Relaxed crystal structures

FeSbO3 (P21/c), relaxed in r2SCAN+U:
{"group": "P2_1/c", "cell": {"a": 5.964, "b": 10.668, "c": 9.713, "beta": 90.29}, "sites": [["Fe", "4e", 0.1326, 0.1021, 0.0701], ["Fe", "4e", 0.6291, 0.1146, 0.0621], ["Sb", "4e", 0.386, 0.34, 0.2785], ["Sb", "4e", 0.8835, 0.1396, 0.3717], ["O", "4e", 0.39, -0.0131, 0.1191], ["O", "4e", 0.8695, -0.0032, 0.1175], ["O", "4e", 0.3733, 0.2077, 0.9767], ["O", "4e", 0.8858, 0.2146, 0.9905], ["O", "4e", 0.131, 0.1945, 0.2501], ["O", "4e", 0.6357, 0.2038, 0.2494]]}

Fe6Sb6O17 (P-4), relaxed in r2SCAN+U:
{"group": "P-4", "cell": {"a": 11.756, "c": 6.068}, "sites": [["Fe", "4h", 0.238, 0.2429, 0.016], ["Fe", "4h", 0.2392, 0.248, 0.4976], ["Fe", "4h", 0.0044, 0.156, 0.7521], ["Sb", "4h", -0.0036, 0.3218, 0.254], ["Sb", "4h", 0.4956, 0.3313, 0.7588], ["Sb", "4h", 0.5023, 0.1683, 0.2543], ["O", "4h", 0.0707, 0.2454, 0.0019], ["O", "4h", 0.067, 0.2368, 0.4961], ["O", "4h", 0.4196, 0.2463, 0.0064], ["O", "4h", 0.4244, 0.2548, 0.4967], ["O", "4h", 0.2484, 0.1301, 0.24], ["O", "4h", 0.2257, 0.1381, 0.763], ["O", "4h", 0.2289, 0.3736, 0.239], ["O", "4h", 0.2714, 0.3687, 0.7641], ["O", "2e", 0, 0, 0.2452]]}

FeAsO3 (P21/c), relaxed in r2SCAN+U:
{"group": "P2_1/c", "cell": {"a": 5.863, "b": 11.76, "c": 9.065, "beta": 90.03}, "sites": [["Fe", "4e", 0.1257, 0.0943, 0.0636], ["Fe", "4e", 0.6236, 0.097, 0.0598], ["As", "4e", 0.3723, 0.3018, 0.2733], ["As", "4e", 0.8727, 0.1728, 0.3768], ["O", "4e", 0.3762, 0.0025, 0.123], ["O", "4e", 0.8728, 0.0062, 0.1257], ["O", "4e", 0.3716, 0.2004, 0.9652], ["O", "4e", 0.8752, 0.1993, 0.9673], ["O", "4e", 0.1224, 0.1999, 0.2503], ["O", "4e", 0.6229, 0.2017, 0.2499]]}

FeGaO3 (C2/m), relaxed in r2SCAN+U:
{"group": "C2/m", "cell": {"a": 12.447, "b": 3.078, "c": 5.856, "beta": 103.47}, "sites": [["Ga", "4i", 0.09, 0, 0.7915], ["Fe", "4i", 0.6577, 0, 0.3112], ["O", "4i", 0.1618, 0, 0.1041], ["O", "4i", 0.173, 0, 0.5661], ["O", "4i", 0.4941, 0, 0.2549]]}

SrFe2O4 (I422), relaxed in r2SCAN+U:
{"group": "I422", "cell": {"a": 6.282, "c": 5.141}, "sites": [["Sr", "2a", 0, 0, 0], ["Fe", "4c", 0, 0.5, 0], ["O", "8j", 0.1562, 0.6562, 0.25]]}

Fe2GeO5 (Pnma), relaxed in PBEsol:
{"group": "Pbnm", "cell": {"a": 7.89, "b": 8.111, "c": 6.121}, "sites": [["Fe", "4a", 0, 0, 0], ["Fe", "4c", 0.1514, 0.3451, 0.25], ["Ge", "4c", 0.1493, 0.3348, 0.75], ["O", "4c", 0.3578, 0.4126, 0.75], ["O", "4c", 0.3626, 0.4277, 0.25], ["O", "4c", 0.4965, -0.0059, 0.75], ["O", "8d", 0.1269, 0.2154, 0.5076]]}
